Relaxed structures from a DFT study of a free-standing (101) film of 6 cation layers cut from rutile (P42/mnm) GeO2; 2×1 cell, with 2 HCl taken up on each face per 46 Å² cell

They can include metastable forms, forms that only their symmetry keeps from distorting, and reference structures, such as a clean host or a free molecule. Many lattices were held, and may come from another functional. Learned potentials proposed many of the starting structures, and made any amorphous part.

A film (4 Cl, 24 Ge, 4 H and 48 O atoms), relaxed in r2SCAN+rVV10:
80
Lattice="8.8083 0 0 0 5.2593 0 0 0 30.3" pbc="T T F"
Cl 1.363 5.214 6.992
Cl 5.767 5.214 6.992
H 4.248 0.675 7.782
H 8.652 0.675 7.782
O 3.594 1.144 8.378
O 7.998 1.144 8.378
O 3.211 3.682 8.396
O 7.615 3.682 8.396
Ge 2.297 5.099 9.042
Ge 6.701 5.099 9.042
Ge 4.32 2.59 9.251
Ge 8.724 2.59 9.251
O 1.388 1.487 9.772
O 5.792 1.487 9.772
O 0.918 4.078 9.881
O 5.322 4.078 9.881
O 3.076 0.046 10.782
O 7.48 0.046 10.782
O 3.572 2.655 10.895
O 7.976 2.655 10.895
Ge 2.189 1.529 11.514
Ge 6.593 1.529 11.514
Ge 0.024 4.201 11.551
Ge 4.428 4.201 11.551
O 0.857 0.438 12.265
O 5.261 0.438 12.265
O 1.358 3.051 12.272
O 5.762 3.051 12.272
O 3.044 1.598 13.216
O 7.448 1.598 13.216
O 3.563 4.25 13.213
O 7.967 4.25 13.213
Ge 2.209 3.113 13.938
Ge 6.614 3.113 13.938
Ge 4.397 0.497 13.958
Ge 8.801 0.497 13.958
O 0.85 1.999 14.684
O 5.254 1.999 14.684
O 1.356 4.629 14.666
O 5.76 4.629 14.666
O 3.558 0.555 15.634
O 7.962 0.555 15.634
O 3.052 3.185 15.617
O 7.456 3.185 15.617
Ge 2.195 4.686 16.343
Ge 6.599 4.686 16.343
Ge 0.008 2.071 16.362
Ge 4.412 2.071 16.362
O 1.361 0.934 17.087
O 5.765 0.934 17.087
O 0.842 3.585 17.084
O 5.246 3.585 17.084
O 3.56 2.133 18.028
O 7.964 2.133 18.028
O 3.058 4.746 18.035
O 7.463 4.746 18.035
Ge 2.226 0.983 18.75
Ge 6.63 0.983 18.75
Ge 4.39 3.655 18.787
Ge 8.794 3.655 18.787
O 1.37 2.529 19.406
O 5.774 2.529 19.406
O 0.874 5.139 19.519
O 5.278 5.139 19.519
O 3.12 1.107 20.42
O 7.524 1.107 20.419
O 3.589 3.698 20.529
O 7.993 3.698 20.529
Ge 2.118 2.595 21.05
Ge 6.522 2.595 21.05
Ge 0.095 0.088 21.259
Ge 4.499 0.087 21.259
O 1.009 1.504 21.905
O 5.413 1.504 21.905
O 1.391 4.041 21.922
O 5.795 4.041 21.922
H 2.044 4.511 22.519
H 6.449 4.511 22.519
Cl 3.563 5.233 23.308
Cl 7.967 5.233 23.308

A film (4 Cl, 24 Ge, 4 H and 48 O atoms), relaxed in r2SCAN+rVV10:
80
Lattice="8.8083 0 0 0 5.2593 0 0 0 30.3" pbc="T T F"
Cl 1.296 5.176 7.014
Cl 5.746 5.216 6.989
H 8.291 4.206 7.694
H 4.19 0.684 7.767
O 7.698 3.752 8.342
O 3.554 1.149 8.375
O 7.939 1.162 8.402
O 3.202 3.688 8.383
Ge 6.682 0.007 9.039
Ge 2.25 5.078 9.025
Ge 4.291 2.602 9.245
Ge 8.726 2.441 9.282
O 1.39 1.428 9.81
O 5.715 1.493 9.821
O 0.899 4.004 9.873
O 5.356 4.079 9.854
O 3.078 0.025 10.777
O 7.464 0.056 10.794
O 3.556 2.661 10.892
O 7.91 2.681 10.87
Ge 2.202 1.503 11.53
Ge 6.571 1.528 11.542
Ge 0.01 4.187 11.537
Ge 4.431 4.199 11.536
O 0.855 0.413 12.267
O 5.254 0.427 12.281
O 1.336 3.022 12.273
O 5.744 3.045 12.286
O 3.042 1.589 13.223
O 7.447 1.598 13.219
O 3.552 4.241 13.21
O 7.955 4.242 13.211
Ge 2.2 3.107 13.935
Ge 6.606 3.107 13.949
Ge 4.387 0.479 13.967
Ge 8.796 0.483 13.957
O 0.845 1.984 14.686
O 5.249 1.983 14.69
O 1.346 4.616 14.67
O 5.75 4.616 14.676
O 3.548 0.543 15.64
O 7.953 0.544 15.634
O 3.045 3.174 15.617
O 7.451 3.176 15.622
Ge 2.187 4.672 16.347
Ge 0.002 2.057 16.364
Ge 4.404 2.061 16.365
Ge 6.593 4.676 16.35
O 1.353 0.92 17.091
O 5.757 0.923 17.092
O 0.835 3.572 17.088
O 5.239 3.574 17.089
O 3.552 2.122 18.031
O 7.957 2.121 18.031
O 3.051 4.734 18.039
O 7.457 4.736 18.04
Ge 2.218 0.972 18.753
Ge 6.622 0.973 18.754
Ge 4.382 3.644 18.791
Ge 8.787 3.643 18.79
O 1.362 2.517 19.409
O 5.766 2.518 19.41
O 0.867 5.126 19.522
O 5.271 5.127 19.523
O 3.113 1.095 20.422
O 7.517 1.096 20.423
O 3.582 3.686 20.533
O 7.986 3.686 20.532
Ge 2.111 2.583 21.053
Ge 6.515 2.583 21.054
Ge 0.088 0.075 21.262
Ge 4.492 0.075 21.263
O 1.002 1.491 21.908
O 5.406 1.492 21.909
O 1.384 4.028 21.926
O 5.788 4.029 21.926
H 2.038 4.498 22.522
H 6.442 4.499 22.522
Cl 3.556 5.221 23.311
Cl 7.961 5.22 23.311

A film (4 Cl, 24 Ge, 4 H and 48 O atoms), relaxed in r2SCAN+rVV10:
80
Lattice="8.8083 0 0 0 5.2593 0 0 0 30.3" pbc="T T F"
Cl 5.727 0.14 7.016
Cl 0.946 2.708 6.976
H 7.861 1.095 7.484
H 2.512 3.328 7.796
O 8.065 0.959 8.426
O 3.446 1.171 8.408
O 7.393 3.563 8.437
O 3.166 3.8 8.39
Ge 8.769 2.612 9.044
Ge 6.614 5.05 9.011
Ge 4.288 2.451 9.308
Ge 2.362 5.258 9.269
O 5.742 1.423 9.823
O 0.923 4.129 9.804
O 1.338 1.473 9.883
O 5.187 4.033 9.851
O 8.017 2.624 10.817
O 7.435 5.249 10.77
O 3.084 0.052 10.915
O 3.501 2.669 10.918
Ge 6.641 1.513 11.498
Ge 8.792 4.168 11.509
Ge 2.13 1.551 11.6
Ge 4.448 4.162 11.592
O 0.825 0.409 12.283
O 5.278 0.415 12.288
O 5.775 3.023 12.264
O 1.331 3.068 12.303
O 7.457 1.59 13.214
O 7.948 4.228 13.211
O 3.026 1.595 13.253
O 3.573 4.224 13.25
Ge 6.617 3.097 13.947
Ge 4.405 0.484 13.969
Ge 8.787 0.468 13.966
Ge 2.199 3.112 13.975
O 0.842 1.981 14.697
O 5.254 1.988 14.693
O 1.348 4.619 14.691
O 5.76 4.61 14.684
O 3.56 0.542 15.649
O 7.955 0.539 15.645
O 3.046 3.172 15.645
O 7.456 3.168 15.63
Ge 0.005 2.056 16.374
Ge 4.411 2.056 16.378
Ge 2.195 4.677 16.367
Ge 6.597 4.669 16.358
O 1.359 0.922 17.105
O 5.764 0.919 17.101
O 0.839 3.572 17.101
O 5.245 3.569 17.1
O 3.56 2.119 18.046
O 7.963 2.118 18.042
O 7.461 4.731 18.049
O 3.058 4.734 18.054
Ge 2.225 0.972 18.768
Ge 6.629 0.97 18.763
Ge 4.39 3.641 18.804
Ge 8.793 3.641 18.801
O 1.368 2.516 19.423
O 5.773 2.515 19.421
O 0.873 5.125 19.535
O 5.278 5.125 19.534
O 3.12 1.094 20.437
O 7.524 1.093 20.434
O 3.589 3.684 20.545
O 7.993 3.684 20.544
Ge 2.117 2.582 21.067
Ge 6.522 2.58 21.064
Ge 0.094 0.073 21.274
Ge 4.499 0.072 21.275
O 1.008 1.49 21.921
O 5.414 1.489 21.921
O 1.391 4.028 21.939
O 5.795 4.026 21.938
H 2.044 4.497 22.535
H 6.449 4.495 22.534
Cl 3.564 5.219 23.324
Cl 7.967 5.219 23.323
